Relaxed surfaces of CsLaRu4As4 (Cmmm)

Miller indices refer to the conventional cell with roughly a = 5.9 Å, b = 12.6 Å, c = 5.9 Å. A slab's termination, or an adsorbate's site, needn't be the most stable one. Unless it was free, the lattice is the bulk crystal's, which may come from another functional.

A (010) slab with As2Cs2 beyond the crystal's formula (18 As, 6 Cs, 4 La and 16 Ru atoms), relaxed in r2SCAN:
44
Lattice="5.8739 0 0 0 11.738 0 0 0 32.314" pbc="T T F"
As 0 0 9.397
Cs 0 3.448 9.527
Cs 0 8.29 9.527
La 2.937 0 10.585
As 2.937 2.98 11.759
As 2.937 8.758 11.759
As 0 0 11.851
As 0 5.869 11.92
Ru 1.483 1.49 13.034
Ru 4.391 1.49 13.034
Ru 1.483 10.248 13.034
Ru 4.391 10.248 13.034
Ru 1.477 4.378 13.119
Ru 4.397 4.378 13.119
Ru 1.477 7.36 13.119
Ru 4.397 7.36 13.119
As 2.937 0 14.263
As 0 2.926 14.31
As 2.937 5.869 14.321
As 0 8.812 14.31
Cs 0 0 16.157
La 2.937 3.121 16.157
Cs 0 5.869 16.157
La 2.937 8.617 16.157
As 0 2.926 18.004
As 2.937 5.869 17.993
As 0 8.812 18.004
As 2.937 0 18.051
Ru 1.477 4.378 19.195
Ru 4.397 4.378 19.195
Ru 1.477 7.36 19.195
Ru 4.397 7.36 19.195
Ru 1.483 1.49 19.28
Ru 4.391 1.49 19.28
Ru 1.483 10.248 19.28
Ru 4.391 10.248 19.28
As 0 5.869 20.394
As 0 0 20.463
As 2.937 2.98 20.555
As 2.937 8.758 20.555
La 2.937 0 21.729
Cs 0 3.448 22.787
Cs 0 8.29 22.787
As 0 0 22.917

A (010) slab with Cs2 beyond the crystal's formula (16 As, 6 Cs, 4 La and 16 Ru atoms), relaxed in r2SCAN:
42
Lattice="5.8739 0 0 0 11.738 0 0 0 28.6333" pbc="T T F"
Cs 0 0.214 7.843
Cs 0 5.655 7.843
La 2.937 8.804 9.067
As 2.937 0.061 9.941
As 2.937 5.808 9.941
As 0 8.804 9.921
As 0 2.935 10.002
Ru 1.468 7.317 11.201
Ru 4.406 7.317 11.201
Ru 1.468 10.29 11.201
Ru 4.406 10.29 11.201
Ru 1.467 1.465 11.265
Ru 4.407 1.465 11.265
Ru 1.467 4.404 11.265
Ru 4.407 4.404 11.265
As 2.937 8.804 12.437
As 0 0.02 12.472
As 2.937 2.935 12.479
As 0 5.849 12.472
La 2.937 0.208 14.317
Cs 0 2.935 14.317
La 2.937 5.661 14.317
Cs 0 8.804 14.317
As 0 0.02 16.161
As 2.937 2.935 16.154
As 0 5.849 16.161
As 2.937 8.804 16.196
Ru 1.467 1.465 17.369
Ru 4.407 1.465 17.369
Ru 1.467 4.404 17.369
Ru 4.407 4.404 17.369
Ru 1.468 7.317 17.433
Ru 4.406 7.317 17.433
Ru 1.468 10.29 17.433
Ru 4.406 10.29 17.433
As 0 2.935 18.631
As 2.937 0.061 18.693
As 2.937 5.808 18.693
As 0 8.804 18.712
La 2.937 8.804 19.566
Cs 0 0.214 20.79
Cs 0 5.655 20.79

A (010) slab with As4Cs2Ru4 beyond the crystal's formula (8 As, 3 Cs, 1 La and 8 Ru atoms), relaxed in r2SCAN:
20
Lattice="5.869 0 0 0 5.8739 0 0 0 28.6333" pbc="T T F"
Cs 0 0 8.034
As 0 2.937 10.045
As 2.935 0 10.068
Ru 1.466 1.48 11.294
Ru 4.403 1.48 11.294
Ru 1.466 4.394 11.294
Ru 4.403 4.394 11.294
As 0 0 12.501
As 2.935 2.937 12.515
Cs 2.935 0 14.317
La 0 2.937 14.317
As 0 0 16.132
As 2.935 2.937 16.119
Ru 1.466 1.48 17.339
Ru 4.403 1.48 17.339
Ru 1.466 4.394 17.339
Ru 4.403 4.394 17.339
As 2.935 0 18.565
As 0 2.937 18.588
Cs 0 0 20.599

A (010) slab (16 As, 4 Cs, 4 La and 16 Ru atoms), relaxed in r2SCAN:
40
Lattice="5.8739 0 0 0 11.738 0 0 0 28.6333" pbc="T T F"
Cs 0 0.312 7.846
La 2.937 8.694 9.046
As 2.937 0.063 9.898
As 0 8.804 9.901
As 0 3.018 10.002
As 2.937 5.797 9.961
Ru 1.468 1.49 11.218
Ru 4.406 1.49 11.218
Ru 1.471 7.344 11.201
Ru 4.403 7.344 11.201
Ru 1.463 10.311 11.156
Ru 4.411 10.311 11.156
Ru 1.46 4.436 11.285
Ru 4.414 4.436 11.285
As 0 0.039 12.42
As 2.937 8.858 12.422
As 2.937 2.949 12.465
As 0 5.879 12.491
La 2.937 0.194 14.011
Cs 0 2.935 14.317
Cs 0 8.804 14.317
La 2.937 5.675 14.622
As 0 11.728 16.142
As 2.937 2.92 16.169
As 0 5.83 16.214
As 2.937 8.749 16.212
Ru 1.46 1.433 17.348
Ru 4.414 1.433 17.348
Ru 1.468 4.379 17.416
Ru 4.406 4.379 17.416
Ru 1.471 10.263 17.432
Ru 4.403 10.263 17.432
Ru 1.463 7.296 17.478
Ru 4.411 7.296 17.478
As 0 2.851 18.631
As 2.937 0.072 18.672
As 2.937 5.806 18.735
As 0 8.803 18.732
La 2.937 8.914 19.587
Cs 0 5.557 20.787

A (010) slab (24 As, 6 Cs, 6 La and 24 Ru atoms), relaxed in r2SCAN:
60
Lattice="8.3035 0 0 0.0069 8.3035 0 0 0 34.7599" pbc="T T F"
Cs 0.001 0.003 7.898
La 4.151 0.003 9.104
As 2.056 2.116 9.961
As 6.25 2.116 9.976
As 2.061 6.19 9.975
As 6.254 6.191 9.956
Ru 2.071 0.007 11.236
Ru 4.147 2.086 11.241
Ru 4.165 6.22 11.239
Ru 8.301 6.248 11.249
Ru 6.241 8.298 11.235
Ru 0.008 2.059 11.251
Ru 2.097 4.145 11.258
Ru 6.213 4.163 11.256
As 0.001 0.002 12.482
As 4.152 0.001 12.487
As 0.003 4.154 12.454
As 4.155 4.153 12.486
La 6.227 6.232 14.202
La 2.086 2.072 14.306
Cs 6.232 2.077 14.315
Cs 2.079 6.228 14.315
As 0.004 4.15 16.14
As 0.001 0.001 16.156
As 4.151 0.001 16.151
As 4.154 4.151 16.156
Ru 2.083 0.009 17.38
Ru 0.01 2.084 17.381
Ru 4.145 2.069 17.38
Ru 2.071 4.143 17.379
Ru 6.24 4.159 17.38
Ru 4.164 6.234 17.379
Ru 8.302 6.219 17.379
Ru 6.228 8.297 17.381
As 2.077 2.077 18.62
As 6.23 2.077 18.604
As 2.08 6.226 18.603
As 6.234 6.227 18.609
Cs 0.002 0 20.445
Cs 4.152 4.151 20.445
La 8.298 4.155 20.454
La 4.165 8.299 20.558
As 2.078 2.074 22.306
As 6.229 2.075 22.274
As 2.08 6.226 22.278
As 6.232 6.227 22.273
Ru 6.219 0.008 23.521
Ru 4.171 2.065 23.504
Ru 8.287 2.082 23.501
Ru 6.237 4.142 23.519
Ru 2.073 4.169 23.509
Ru 0.01 6.221 23.523
Ru 4.151 6.233 23.525
Ru 2.09 8.283 23.511
As 0.02 0.038 24.785
As 4.13 0.037 24.804
As 0.025 4.112 24.799
As 4.135 4.112 24.784
La 6.234 6.225 25.655
Cs 2.08 6.225 26.861

A (010) slab with As8Cs2Ru8 beyond the crystal's formula (16 As, 4 Cs, 2 La and 16 Ru atoms), relaxed in r2SCAN:
38
Lattice="8.3035 0 0 0.0069 8.3035 0 0 0 28.6333" pbc="T T F"
Cs 0 0 7.922
As 2.086 2.084 10.066
As 6.223 2.083 10.106
As 2.088 6.221 10.106
As 6.225 6.22 10.066
Ru 2.078 0.014 11.308
Ru 0.016 2.078 11.308
Ru 4.139 2.074 11.31
Ru 2.078 4.138 11.31
Ru 6.233 4.166 11.31
Ru 4.171 6.229 11.31
Ru 8.294 6.226 11.308
Ru 6.232 8.289 11.308
As 0 0 12.517
As 4.152 0 12.522
As 0.003 4.152 12.522
As 4.155 4.152 12.519
La 2.081 2.079 14.317
Cs 6.231 2.074 14.317
Cs 2.079 6.23 14.317
La 6.23 6.224 14.317
As 0 0 16.116
As 4.152 0 16.111
As 0.003 4.152 16.111
As 4.155 4.152 16.114
Ru 2.078 0.014 17.326
Ru 0.016 2.078 17.326
Ru 4.139 2.074 17.323
Ru 2.078 4.138 17.323
Ru 6.233 4.166 17.323
Ru 4.171 6.229 17.323
Ru 8.294 6.226 17.326
Ru 6.232 8.289 17.326
As 6.223 2.083 18.528
As 2.088 6.221 18.528
As 2.086 2.084 18.567
As 6.225 6.22 18.567
Cs 0 0 20.712
